Relaxed point defects in Pb5Zr3Ti2O15 (Cm)

Each is one defect in a periodic cell, named by the atoms that it adds and removes. Nearby atoms may have rearranged, and its site needn't be the most stable one. Unless it was free, the lattice is the bulk crystal's, which may come from another functional.

O in place of one Ti atom (O61Pb20Ti7Zr12, charge +2, atomic moments summing to 1.7 μB), loosely relaxed in r2SCAN:
100
Lattice="6.7094 2.8895 6.939 8.6435 -8.6685 0.0103 10.5775 2.8895 -6.9184" pbc="T T T"
O 15.27 -2.888 -6.062
Pb 15.199 -0.286 -5.726
O 9.244 1.676 -5.42
O 18.445 -3.971 -5.107
Ti 13.404 -2.931 -5.109
O 11.741 2.514 -4.689
O 13.113 2.567 -4.642
O 13.926 -1.408 -4.058
Pb 11.408 -0.197 -4.146
O 13.857 -4.353 -4.05
Pb 19.934 -2.773 -3.922
O 13.62 1.701 -3.772
Zr 18.231 -5.792 -3.736
O 16.309 -5.569 -3.363
O 16.148 0.182 -3.424
Pb 16.277 -2.969 -2.766
Pb 7.785 -0.016 -2.794
O 18.598 -1.62 -2.63
O 10.266 -4.335 -2.506
O 19.044 -4.297 -2.495
O 10.073 -1.375 -2.542
O 10.093 1.38 -2.527
Zr 14.346 -5.806 -2.38
Zr 14.368 -0.072 -2.302
O 12.389 -5.901 -1.923
O 20.999 -2.586 -1.764
O 12.369 -0.113 -1.838
Pb 12.267 -3.008 -1.391
Pb 20.97 0.003 -1.39
Pb 3.646 -0.104 -1.278
O 6.495 1.402 -1.279
Pb 12.311 2.831 -1.342
O 14.791 4.202 -1.305
O 14.817 -4.22 -1.219
O 15.054 -1.498 -1.183
O 6.335 -1.45 -1.153
Ti 10.437 -5.77 -1.119
O 14.844 1.467 -1.127
Ti 19.165 -2.894 -0.856
Ti 10.565 -0.065 -0.94
O 8.669 -5.515 -0.58
O 17.317 -3.022 -0.595
O 8.717 -0.017 -0.624
O 17.254 2.86 -0.601
Pb 8.712 -2.868 -0.072
Pb 0.378 -0.13 -0.128
O 10.917 -7.226 -0.024
O 2.295 -1.509 -0.043
Pb 17.321 0.005 -0.001
Pb 8.744 2.873 -0.01
O 11.281 -4.482 0.216
O 19.751 -4.274 0.239
O 10.912 -1.564 0.167
O 19.553 -1.395 0.228
O 11.071 1.401 0.213
O 19.675 1.407 0.179
Zr 6.774 0.027 0.331
Zr 6.752 -5.786 0.365
Zr 15.283 -2.934 0.407
Zr 15.318 2.933 0.375
O 4.815 0.308 0.813
O 13.319 2.957 0.902
O 13.316 -2.729 0.951
Pb 12.652 -6.267 1.156
Pb 21.79 -2.982 1.251
Pb 13.143 -0.038 1.271
O 6.958 -4.079 1.451
O 7.517 1.489 1.521
O 15.983 -4.405 1.556
O 7.592 -1.411 1.577
O 16.049 -1.426 1.566
O 15.942 1.458 1.628
Ti 11.58 -2.939 1.87
Ti 11.529 2.881 1.886
O 9.622 -3.497 2.218
O 18.291 0.109 2.25
O 9.693 2.967 2.272
Pb 18.14 -3.012 2.738
Pb 9.43 0.103 2.719
O 11.775 -1.342 2.812
O 11.277 -6.514 2.851
O 20.701 -4.291 2.895
O 12.025 1.47 2.945
Zr 16.14 -5.795 3.116
Zr 7.546 -2.842 3.09
Zr 16.261 -0.032 3.135
O 12.193 -3.991 3.181
O 14.131 -6.044 3.392
O 14.276 -0.175 3.555
Pb 14.274 -2.818 4.076
Pb 5.752 0.026 4.137
O 8.047 1.335 4.33
O 16.648 -4.214 4.373
O 8.204 -1.429 4.365
Zr 12.375 0.003 4.541
Zr 12.409 -5.699 4.577
O 10.42 -0.011 5.065
O 12.875 -1.624 5.648
O 13.181 -4.373 5.866
Ti 8.588 -0.111 5.914

O in place of one Ti atom (O61Pb20Ti7Zr12, charge +4), loosely relaxed in r2SCAN:
100
Lattice="6.7094 2.8895 6.939 8.6435 -8.6685 0.0103 10.5775 2.8895 -6.9184" pbc="T T T"
O 15.278 -2.952 -6.057
Pb 15.233 -0.271 -5.724
O 9.306 1.682 -5.446
O 18.499 -4.002 -5.144
Ti 13.449 -2.934 -5.104
O 13.163 2.424 -4.618
Pb 11.399 -0.293 -4.191
O 14.161 1.672 -4.113
O 13.829 -4.34 -4.018
O 13.937 -1.421 -4.042
O 12.015 2.182 -3.984
Pb 19.895 -2.748 -3.949
Zr 18.194 -5.752 -3.779
O 16.273 -5.545 -3.435
O 16.174 0.133 -3.378
Pb 7.911 0.065 -2.858
Pb 16.248 -2.914 -2.766
Pb 16.349 2.85 -2.756
O 18.641 -1.589 -2.624
O 10.135 -1.327 -2.564
O 19.027 -4.271 -2.503
O 9.955 1.426 -2.521
Zr 14.348 -5.815 -2.39
O 10.298 -4.23 -2.359
Zr 14.349 -0.052 -2.311
O 12.375 -5.889 -1.908
O 12.346 0.039 -1.906
O 21.029 -2.614 -1.706
Pb 12.318 -3.171 -1.43
Pb 21.004 -0.023 -1.392
Ti 10.358 -5.891 -1.277
Pb 3.593 -0.126 -1.302
O 6.59 1.416 -1.332
Pb 12.242 2.762 -1.333
O 14.955 4.253 -1.328
O 14.786 -4.233 -1.185
O 14.99 -1.491 -1.165
O 14.835 1.501 -1.136
O 6.144 -1.468 -1.017
Ti 19.151 -2.897 -0.872
Ti 10.572 -0.129 -0.939
O 8.682 -5.465 -0.573
O 17.298 -2.952 -0.612
O 8.713 -0.112 -0.627
O 17.268 2.831 -0.564
Pb 8.662 -2.89 -0.088
Pb 8.769 2.882 -0.075
O 10.876 -7.207 -0.025
O 2.264 -1.509 0.007
Pb 17.38 -0.056 -0.003
O 19.667 -4.286 0.243
O 10.958 -1.586 0.155
O 11.035 1.415 0.206
O 19.701 1.397 0.183
Zr 6.784 -5.802 0.343
O 19.521 -1.408 0.254
Zr 6.774 0.049 0.277
O 11.565 -4.536 0.429
Zr 15.279 -2.904 0.414
Zr 15.309 2.906 0.374
O 4.824 0.583 0.739
O 13.303 3.01 0.876
O 13.383 -2.661 1.124
Pb 12.494 -6.297 1.197
Pb 21.788 -2.98 1.22
Pb 13.161 -0.08 1.304
O 16.059 -4.36 1.537
O 6.966 -4.099 1.456
O 7.557 1.496 1.494
O 7.528 -1.38 1.59
O 16.075 -1.398 1.591
O 15.947 1.518 1.711
Ti 11.584 -2.927 1.897
Ti 11.512 2.865 1.885
O 9.608 -3.485 2.161
O 18.297 0.179 2.261
O 9.682 2.985 2.309
Pb 18.232 -3.149 2.598
Pb 9.424 0.119 2.717
O 11.739 -1.296 2.824
O 11.208 -6.55 2.88
O 20.645 -4.261 2.872
Zr 16.021 -5.814 3.004
O 12.015 1.483 2.957
O 13.945 -6.005 3.065
Zr 7.555 -2.816 3.076
Zr 16.272 -0.065 3.159
O 12.096 -3.935 3.292
O 14.28 -0.151 3.609
Pb 14.164 -2.776 4.019
O 16.561 -4.21 4.343
O 8.176 -1.384 4.371
O 7.896 1.44 4.37
Zr 12.383 -5.703 4.578
Zr 12.351 0.043 4.559
O 10.364 0.044 5.042
O 12.821 -1.63 5.643
O 13.25 -4.389 5.833
Ti 8.596 -0.147 5.942
Pb 6.975 2.634 6.686

O in place of one Ti atom (O61Pb20Ti7Zr12, charge -2), loosely relaxed in r2SCAN:
100
Lattice="6.7094 2.8895 6.939 8.6435 -8.6685 0.0103 10.5775 2.8895 -6.9184" pbc="T T T"
O 15.228 -3.041 -6.066
O 18.022 -4.321 -5.288
O 9.458 1.486 -5.329
Ti 13.455 -2.894 -5.076
O 11.687 3.275 -4.658
Pb 19.946 -2.817 -4.204
Pb 11.451 0.055 -4.205
O 13.055 3.235 -4.164
O 13.833 -4.497 -4.145
O 13.625 0.924 -3.993
Zr 18.177 -5.757 -3.754
O 14.016 -1.764 -3.807
O 16.265 -5.808 -3.299
O 16.245 0.128 -3.283
Pb 16.203 -2.846 -2.779
Pb 7.637 -0.011 -2.832
O 10.096 -4.404 -2.569
O 10.368 1.444 -2.569
O 18.843 -4.258 -2.479
O 18.697 -1.51 -2.477
O 10.029 -1.352 -2.509
Zr 14.309 -5.786 -2.441
Zr 14.358 0.008 -2.351
O 12.336 -5.755 -1.947
O 21.062 -2.778 -1.749
O 12.388 -0.227 -1.739
Pb 12.291 -2.768 -1.405
Pb 20.847 -0.09 -1.371
Pb 12.285 2.893 -1.391
O 14.843 -4.225 -1.272
O 6.427 -1.404 -1.298
Pb 3.64 -0.002 -1.349
O 6.224 1.356 -1.28
O 15.094 -1.516 -1.174
O 14.792 1.552 -1.167
O 14.913 4.252 -1.247
Ti 10.539 -5.647 -1.019
Ti 19.11 -2.921 -0.994
Ti 10.565 0.007 -0.972
O 8.685 0.176 -0.686
O 8.689 -5.682 -0.56
O 17.281 2.771 -0.629
O 17.302 -2.995 -0.537
O 11.054 -7.144 -0.034
Pb 8.758 -2.912 -0.006
O 2.323 -1.504 -0.002
Pb 17.313 -0.089 -0.009
Pb 0.421 0.095 -0.01
Pb 8.718 2.887 -0.008
O 11.048 -4.277 0.172
O 19.709 -4.312 0.213
O 10.884 -1.445 0.172
O 19.594 -1.441 0.151
O 19.699 1.43 0.224
O 11.08 1.463 0.176
Zr 6.782 -0.019 0.307
Zr 6.631 -5.783 0.402
Zr 15.27 -2.933 0.391
Zr 15.318 2.939 0.394
O 13.276 -2.735 0.838
O 4.798 0.005 0.779
O 13.345 2.963 0.934
Pb 13.068 -6.262 1.13
Pb 21.632 -2.925 1.144
Pb 4.27 -2.369 1.189
Pb 13.221 -0.044 1.295
O 15.862 1.353 1.536
O 7.336 1.515 1.479
O 15.948 -4.414 1.562
O 7.297 -4.289 1.593
O 16.015 -1.461 1.587
O 7.437 -1.446 1.58
Ti 11.516 -2.947 1.849
Ti 11.51 2.851 1.834
O 9.662 -2.954 2.217
O 18.288 0.028 2.233
O 9.645 2.854 2.205
Pb 18.054 -2.914 2.729
O 11.631 -6.951 2.826
Pb 9.502 -0.043 2.761
O 20.594 -4.367 2.907
O 11.915 -1.412 2.869
O 12.003 1.426 2.898
O 12.01 -4.301 2.951
Zr 16.221 -5.819 3.129
Zr 7.58 -2.896 3.132
Zr 16.295 0.052 3.132
O 14.231 -6.01 3.487
O 14.296 -0.103 3.511
Pb 14.478 -2.84 4.187
Pb 5.762 0.066 4.159
O 8.079 1.271 4.318
O 16.703 -4.264 4.36
O 8.3 -1.433 4.394
Zr 12.413 -0.052 4.544
Zr 12.435 -5.699 4.584
O 10.451 0.029 5.038
O 13.141 -4.276 5.744
O 12.996 -1.546 5.725
Ti 8.573 -0.122 5.912

O in place of one Ti atom (O61Pb20Ti7Zr12, charge -4), loosely relaxed in r2SCAN:
100
Lattice="6.7094 2.8895 6.939 8.6435 -8.6685 0.0103 10.5775 2.8895 -6.9184" pbc="T T T"
O 15.192 -2.686 -6.198
O 12.956 -1.012 -5.891
O 17.592 -4.332 -5.215
Ti 13.395 -2.845 -5.099
O 9.217 1.312 -5.131
O 11.578 2.955 -4.726
Pb 11.204 0.076 -4.257
Pb 20.171 -2.938 -4.161
O 14.13 -4.399 -4.146
O 13.826 1.45 -3.975
Zr 18.183 -5.716 -3.868
O 14.007 -1.729 -3.658
O 16.251 -0.069 -3.291
O 16.341 -5.979 -3.067
Pb 16.055 -2.763 -2.935
Pb 7.595 0.254 -2.853
Zr 14.328 -5.697 -2.475
O 9.994 -4.407 -2.543
O 18.905 -4.343 -2.504
O 18.753 -1.568 -2.515
O 10.096 -1.332 -2.535
Zr 14.296 0.045 -2.49
O 10.257 1.445 -2.483
O 12.346 -5.67 -1.988
O 21.042 -2.875 -1.92
O 12.404 -0.069 -1.736
Pb 12.216 -2.747 -1.473
Pb 12.124 2.919 -1.502
Pb 3.756 0.253 -1.402
O 14.828 -4.163 -1.285
O 6.169 -1.367 -1.177
O 15.053 -1.405 -1.159
O 6.075 1.377 -1.244
Ti 19.083 -2.862 -1.056
O 14.992 1.397 -1.104
O 14.793 4.347 -1.062
Ti 10.506 -5.713 -0.979
Ti 10.47 0.058 -1.002
O 8.593 0.143 -0.677
O 17.316 -2.998 -0.556
O 8.692 -5.81 -0.544
O 17.156 3.023 -0.485
Pb 16.984 0.073 -0.253
Pb 17.359 -5.697 -0.056
Pb 8.703 -2.959 -0.043
O 11.212 -7.027 0.144
O 19.737 -4.417 0.13
O 10.967 -4.199 0.112
O 19.353 0.81 0.134
O 19.742 -1.676 0.24
O 10.944 -1.374 0.167
O 10.99 1.459 0.189
Zr 6.614 -5.82 0.323
Zr 15.248 -2.845 0.338
O 2.588 -1.099 0.259
Zr 6.708 0.018 0.391
Zr 15.224 2.913 0.361
Pb 4.319 -2.709 0.602
O 13.266 -2.747 0.822
Pb 21.595 -2.907 1.009
O 4.747 0.19 0.975
O 13.267 2.773 0.956
Pb 12.962 -0.021 1.127
Pb 13.245 -5.938 1.273
O 7.367 -4.316 1.461
O 15.905 -4.32 1.537
O 7.338 -1.482 1.547
O 16.133 1.408 1.546
O 7.3 1.575 1.517
O 16.023 -1.401 1.558
Ti 11.479 -2.912 1.804
Ti 11.479 2.889 1.807
Ti 2.847 -0.017 1.857
O 9.641 -2.943 2.204
O 9.62 2.982 2.161
O 18.383 -0.199 2.492
Pb 18.065 -2.726 2.687
O 11.956 -4.332 2.841
O 11.916 -7.102 2.876
O 20.623 -4.32 2.868
O 11.924 -1.433 2.875
O 11.853 1.444 2.936
Zr 7.567 -2.992 3.047
Zr 16.304 -5.681 3.091
Pb 9.456 -0.024 3.112
Zr 16.275 0.04 3.114
O 14.304 0.026 3.433
O 14.318 -5.774 3.566
Pb 14.457 -2.876 4.173
Pb 6.206 -0.08 4.247
O 8.124 -1.483 4.281
O 16.829 -4.23 4.428
O 8.105 1.468 4.355
Zr 12.452 -5.803 4.537
Zr 12.522 0.033 4.47
O 10.628 -0.309 5.211
Pb 10.291 -2.744 5.367
O 12.965 -4.188 5.636
O 13.22 -1.448 5.657
Pb 7.176 2.32 6.535

O in place of one Ti atom (O61Pb20Ti7Zr12, charge -6), loosely relaxed in r2SCAN:
100
Lattice="6.7094 2.8895 6.939 8.6435 -8.6685 0.0103 10.5775 2.8895 -6.9184" pbc="T T T"
O 15.448 -3.295 -5.741
O 9.22 1.393 -5.341
O 18.09 -4.262 -5.246
Ti 13.503 -2.919 -5.067
O 11.644 2.76 -4.637
Pb 11.309 -0.046 -4.252
Pb 20.032 -2.959 -4.186
O 13.803 -4.467 -3.951
O 13.933 -1.447 -4.049
Zr 18.249 -5.814 -3.904
O 13.998 1.6 -3.948
O 16.271 -5.692 -3.38
O 16.29 0.238 -3.062
Pb 16.396 -2.98 -2.764
Pb 7.837 0.063 -2.756
O 10.228 -4.357 -2.574
O 18.888 -4.372 -2.537
O 18.598 -1.635 -2.512
O 9.969 1.35 -2.452
Zr 14.37 -5.775 -2.382
O 9.99 -1.446 -2.43
Zr 14.308 -0.026 -2.438
O 20.958 -2.716 -1.871
O 12.423 -5.818 -1.753
O 12.316 -0.178 -1.831
Pb 3.59 0.092 -1.793
Pb 12.22 -2.849 -1.459
Pb 12.209 2.863 -1.471
O 14.948 -1.57 -1.305
O 14.939 -4.296 -1.182
O 6.424 1.397 -1.228
O 6.212 -1.368 -1.143
Ti 10.55 -5.784 -0.977
Ti 19.192 -2.887 -0.967
Ti 10.496 -0.054 -0.975
O 14.438 1.313 -0.952
O 16.665 2.822 -1.04
O 14.397 4.312 -1.033
O 8.688 -5.581 -0.616
O 17.312 -3.102 -0.574
O 8.648 -0.071 -0.525
Pb 17.813 0.883 -0.386
Pb 8.821 -3.043 -0.078
Pb 17.353 -5.657 -0.048
O 19.72 -4.505 0.117
O 10.991 -4.166 0.097
O 2.793 -0.769 0.137
O 11.013 -1.462 0.196
O 20.119 0.758 0.176
O 11.051 1.355 0.179
Zr 15.283 -2.802 0.348
Zr 15.138 2.863 0.308
O 11.041 -6.893 0.388
Zr 6.676 -5.861 0.387
O 19.644 -1.814 0.414
Zr 6.693 0.023 0.384
Pb 3.742 -2.875 0.544
O 18.735 2.872 0.483
O 13.299 -2.806 0.834
O 13.219 2.727 1.043
Pb 13.014 0.157 1.079
O 4.844 0.417 1.123
Pb 13.128 -5.846 1.213
Pb 21.782 -2.793 1.222
O 7.274 -4.271 1.506
O 15.879 -4.341 1.56
O 16.015 -1.484 1.648
O 7.412 1.523 1.606
O 16.026 1.526 1.632
Ti 11.515 -2.868 1.796
O 7.184 -1.357 1.793
Ti 2.835 0.097 1.811
Ti 11.468 2.948 1.839
O 9.621 -2.967 2.174
O 9.616 3.056 2.169
O 18.367 0.021 2.317
Pb 18.165 -2.649 2.625
O 12.004 -4.283 2.887
O 11.91 -1.457 2.914
O 11.869 -7.067 2.963
O 20.595 -4.348 2.958
Pb 9.405 0.005 3.016
Zr 16.304 0.023 3.036
O 11.796 1.435 2.967
Zr 16.224 -5.687 3.084
Zr 7.546 -2.975 3.075
O 14.331 -0.024 3.533
Pb 5.593 -0.196 3.578
O 14.306 -5.875 3.658
Pb 14.392 -2.855 4.204
O 8.396 -1.657 4.384
O 8.429 1.61 4.358
O 16.86 -4.265 4.523
Zr 12.511 0.058 4.503
Zr 12.382 -5.78 4.57
Pb 10.439 -2.657 5.089
O 10.586 -0.192 5.085
O 13.104 -4.273 5.705
O 12.985 -1.558 5.678
Pb 7.222 1.886 6.504

O in place of one Ti atom (O61Pb20Ti7Zr12, charge +3, atomic moments summing to 0.9 μB), loosely relaxed in r2SCAN:
100
Lattice="6.7094 2.8895 6.939 8.6435 -8.6685 0.0103 10.5775 2.8895 -6.9184" pbc="T T T"
O 15.283 -2.967 -6.065
Pb 15.204 -0.252 -5.724
O 9.314 1.657 -5.43
O 18.488 -3.997 -5.142
Ti 13.435 -2.952 -5.107
O 13.159 2.487 -4.606
Pb 11.443 -0.263 -4.242
O 14.07 1.607 -4.1
O 13.842 -4.351 -4.021
Pb 19.886 -2.741 -3.954
O 13.932 -1.433 -4.043
O 11.947 2.322 -4.038
Zr 18.22 -5.754 -3.773
O 16.287 -5.548 -3.442
O 16.167 0.133 -3.382
Pb 7.94 0.067 -2.855
Pb 16.254 -2.915 -2.761
Pb 16.329 2.849 -2.777
O 18.645 -1.575 -2.624
O 10.119 -1.323 -2.569
O 19.01 -4.251 -2.496
O 9.94 1.445 -2.482
Zr 14.355 -5.815 -2.392
O 10.299 -4.226 -2.347
Zr 14.336 -0.051 -2.322
O 12.385 -5.886 -1.904
O 12.345 0.032 -1.88
O 21.027 -2.613 -1.703
Pb 12.314 -3.166 -1.424
Pb 20.991 -0.021 -1.392
Pb 12.27 2.759 -1.35
Ti 10.36 -5.887 -1.272
Pb 3.589 -0.138 -1.311
O 6.594 1.417 -1.329
O 14.935 4.257 -1.319
O 14.801 -4.231 -1.194
O 14.99 -1.482 -1.163
O 14.823 1.512 -1.158
O 6.14 -1.471 -1.016
Ti 19.16 -2.903 -0.864
Ti 10.583 -0.13 -0.941
O 8.688 -5.471 -0.57
O 17.302 -2.941 -0.608
O 8.71 -0.118 -0.619
O 17.265 2.835 -0.567
Pb 8.67 -2.882 -0.092
Pb 8.792 2.864 -0.071
O 10.882 -7.213 -0.028
O 2.266 -1.517 -0.013
Pb 17.356 -0.068 0.007
O 10.954 -1.607 0.147
O 11.036 1.393 0.228
O 19.693 1.404 0.188
Zr 6.769 -5.796 0.344
O 19.665 -4.279 0.26
O 19.536 -1.405 0.251
Zr 6.777 0.047 0.273
O 11.562 -4.543 0.428
Zr 15.282 -2.906 0.413
Zr 15.306 2.898 0.375
O 4.827 0.576 0.749
O 13.314 2.996 0.91
O 13.382 -2.672 1.114
Pb 12.496 -6.304 1.196
Pb 21.802 -2.983 1.232
Pb 13.174 -0.066 1.309
O 16.061 -4.364 1.535
O 6.973 -4.104 1.461
O 7.555 1.494 1.496
O 7.521 -1.382 1.585
O 16.07 -1.417 1.604
O 15.918 1.461 1.666
Ti 11.587 -2.924 1.898
Ti 11.522 2.859 1.888
O 9.613 -3.477 2.159
O 18.297 0.124 2.258
O 9.687 2.978 2.314
Pb 18.233 -3.148 2.599
Pb 9.426 0.118 2.719
O 11.747 -1.292 2.817
O 11.208 -6.511 2.877
O 20.643 -4.263 2.879
Zr 16.029 -5.816 3.01
O 12.019 1.481 2.968
O 13.948 -6.002 3.072
Zr 7.545 -2.815 3.069
Zr 16.284 -0.048 3.163
O 12.102 -3.92 3.299
O 14.285 -0.158 3.611
Pb 14.174 -2.773 4.016
O 16.567 -4.204 4.34
O 8.175 -1.384 4.358
O 7.92 1.448 4.36
Zr 12.382 -5.697 4.582
Zr 12.353 0.039 4.56
O 10.37 0.032 5.036
O 12.831 -1.633 5.642
O 13.265 -4.392 5.831
Ti 8.584 -0.146 5.936
Pb 6.985 2.625 6.704

O in place of one Ti atom (O61Pb20Ti7Zr12, charge +1, atomic moments summing to 0.9 μB), loosely relaxed in r2SCAN:
100
Lattice="6.7094 2.8895 6.939 8.6435 -8.6685 0.0103 10.5775 2.8895 -6.9184" pbc="T T T"
O 15.261 -2.905 -6.064
Pb 15.213 -0.235 -5.717
O 9.252 1.681 -5.426
O 18.439 -3.976 -5.097
Ti 13.405 -2.909 -5.114
O 11.746 2.555 -4.701
O 13.116 2.58 -4.641
O 13.862 -4.347 -4.061
O 13.932 -1.4 -4.066
Pb 11.392 -0.174 -4.148
Pb 19.973 -2.807 -3.907
O 13.592 1.691 -3.775
Zr 18.22 -5.795 -3.743
O 16.155 0.187 -3.43
O 16.305 -5.584 -3.335
Pb 16.273 -2.976 -2.768
Pb 7.727 -0.029 -2.781
O 10.2 -4.363 -2.56
O 18.6 -1.651 -2.635
O 19.053 -4.314 -2.49
O 10.064 -1.376 -2.543
O 10.137 1.386 -2.55
Zr 14.333 -5.805 -2.382
Zr 14.372 -0.062 -2.305
O 12.371 -5.822 -1.914
O 12.376 -0.116 -1.851
O 20.995 -2.582 -1.739
Pb 12.25 -2.961 -1.416
Pb 20.981 0.007 -1.384
Pb 12.302 2.853 -1.353
O 6.417 1.389 -1.258
O 14.761 4.186 -1.298
O 14.821 -4.22 -1.228
O 6.403 -1.457 -1.214
O 15.051 -1.501 -1.197
Pb 3.682 -0.109 -1.207
O 14.844 1.46 -1.117
Ti 10.495 -5.724 -1.043
Ti 10.552 -0.035 -0.957
Ti 19.157 -2.888 -0.859
O 8.655 -5.538 -0.58
O 17.307 -3.031 -0.598
O 8.717 0.05 -0.645
O 17.249 2.853 -0.615
Pb 8.78 -2.933 -0.068
Pb 0.393 -0.074 -0.137
O 10.941 -7.191 -0.011
O 2.273 -1.51 -0.034
Pb 17.318 0.028 -0.004
Pb 8.707 2.835 -0.003
O 11.145 -4.342 0.144
O 19.76 -4.266 0.241
O 10.914 -1.5 0.164
O 19.538 -1.397 0.226
O 11.069 1.43 0.2
O 19.665 1.402 0.182
Zr 6.746 -5.787 0.37
Zr 15.283 -2.942 0.399
Zr 6.763 -0.025 0.351
Zr 15.308 2.946 0.374
O 4.838 0.093 0.817
O 13.298 -2.742 0.91
O 13.317 2.953 0.915
Pb 12.86 -6.243 1.175
Pb 21.742 -2.96 1.231
Pb 13.1 -0.044 1.246
O 6.945 -4.081 1.457
O 16.042 -1.421 1.541
O 7.463 1.483 1.523
O 15.94 -4.41 1.573
O 7.635 -1.431 1.587
O 15.955 1.467 1.611
Ti 11.585 -2.96 1.859
Ti 11.52 2.883 1.88
O 9.623 -3.514 2.241
O 9.676 2.945 2.246
O 18.289 0.109 2.253
Pb 9.437 0.082 2.717
Pb 18.09 -2.973 2.765
O 11.76 -1.354 2.804
O 11.316 -6.52 2.861
O 20.68 -4.292 2.904
O 12.005 1.465 2.935
Zr 16.185 -5.797 3.143
O 12.214 -4.011 3.149
Zr 7.565 -2.862 3.094
Zr 16.242 -0.022 3.118
O 14.197 -6.042 3.519
O 14.262 -0.176 3.519
Pb 14.356 -2.845 4.112
Pb 5.766 0.043 4.135
O 8.067 1.293 4.325
O 16.661 -4.223 4.374
O 8.221 -1.457 4.375
Zr 12.384 -0.022 4.528
Zr 12.411 -5.707 4.576
O 10.432 -0.017 5.081
O 12.882 -1.62 5.658
O 13.151 -4.369 5.878
Ti 8.587 -0.106 5.911

O in place of one Ti atom (O61Pb20Ti7Zr12, charge -1, atomic moments summing to 0.9 μB), loosely relaxed in r2SCAN:
100
Lattice="6.7094 2.8895 6.939 8.6435 -8.6685 0.0103 10.5775 2.8895 -6.9184" pbc="T T T"
O 15.251 -3.036 -6.037
O 18.117 -4.326 -5.325
O 9.47 1.505 -5.335
Ti 13.434 -2.887 -5.102
O 11.824 3.226 -4.634
Pb 11.463 0.104 -4.216
O 13.818 -4.481 -4.139
O 13.668 0.972 -3.998
O 13.027 3.278 -4.004
Zr 18.134 -5.743 -3.777
O 13.97 -1.739 -3.835
O 16.263 -5.818 -3.253
O 16.251 0.004 -3.24
Pb 16.083 -2.821 -2.836
Pb 7.648 -0.031 -2.831
O 10.052 -4.416 -2.585
O 10.381 1.486 -2.602
Zr 14.298 -5.809 -2.459
O 18.887 -4.268 -2.513
O 18.793 -1.523 -2.5
O 9.976 -1.318 -2.498
Zr 14.333 0.041 -2.336
O 12.305 -5.73 -1.965
O 12.363 -0.211 -1.754
O 21.121 -2.837 -1.719
Pb 12.383 -2.793 -1.407
Pb 20.801 -0.06 -1.405
O 14.792 -4.237 -1.264
O 6.427 -1.406 -1.301
Pb 3.637 0.014 -1.29
Pb 12.188 2.916 -1.347
O 14.992 4.257 -1.26
O 14.995 -1.551 -1.207
O 6.145 1.365 -1.235
O 14.818 1.521 -1.116
Ti 10.573 -5.645 -0.994
Ti 19.068 -2.905 -1.044
Ti 10.563 -0.015 -0.979
O 8.667 0.23 -0.685
O 8.708 -5.684 -0.555
O 17.284 -2.963 -0.569
O 17.288 2.732 -0.602
Pb 8.957 -8.437 -0.124
O 11.037 -7.137 -0.006
Pb 8.819 -2.944 -0.012
O 2.333 -1.536 0.024
Pb 17.258 0.017 -0.005
Pb 8.716 2.821 -0.042
O 19.634 -1.477 0.147
O 19.681 -4.317 0.196
O 11.051 -4.245 0.167
O 10.866 -1.408 0.184
O 19.697 1.39 0.217
O 11.046 1.499 0.156
Zr 6.787 -0.058 0.305
Zr 6.623 -5.773 0.391
Zr 15.292 -2.929 0.39
Zr 15.3 2.967 0.392
O 13.272 -2.736 0.832
O 4.802 -0.005 0.804
O 13.328 2.967 0.949
Pb 21.542 -2.894 1.046
Pb 13.316 -6.244 1.141
Pb 4.277 -2.417 1.18
Pb 13.26 -0.05 1.307
O 15.886 1.385 1.546
O 7.243 1.543 1.45
O 15.907 -4.4 1.595
O 7.354 -4.341 1.626
O 7.418 -1.467 1.601
O 15.95 -1.416 1.565
Ti 11.495 2.84 1.846
Ti 11.545 -2.963 1.855
O 9.679 -2.965 2.214
O 18.265 -0.011 2.225
O 9.607 2.812 2.2
Pb 9.358 -5.644 2.674
Pb 18.076 -2.862 2.719
O 11.673 -7.032 2.82
Pb 9.56 -0.099 2.77
O 20.538 -4.367 2.911
O 11.916 -1.417 2.874
O 11.981 1.417 2.899
O 12.017 -4.322 2.956
Zr 16.268 -5.827 3.128
Zr 7.57 -2.895 3.133
Zr 16.302 0.071 3.137
O 14.231 -6.041 3.44
O 14.29 -0.071 3.502
Pb 14.559 -2.818 4.165
Pb 5.786 0.088 4.165
O 8.037 1.24 4.347
O 16.656 -4.296 4.402
O 8.321 -1.477 4.408
Zr 12.422 -0.064 4.545
Zr 12.459 -5.676 4.595
O 10.452 0.003 5.028
O 13.011 -1.547 5.743
O 13.229 -4.326 5.784
Ti 8.559 -0.102 5.925
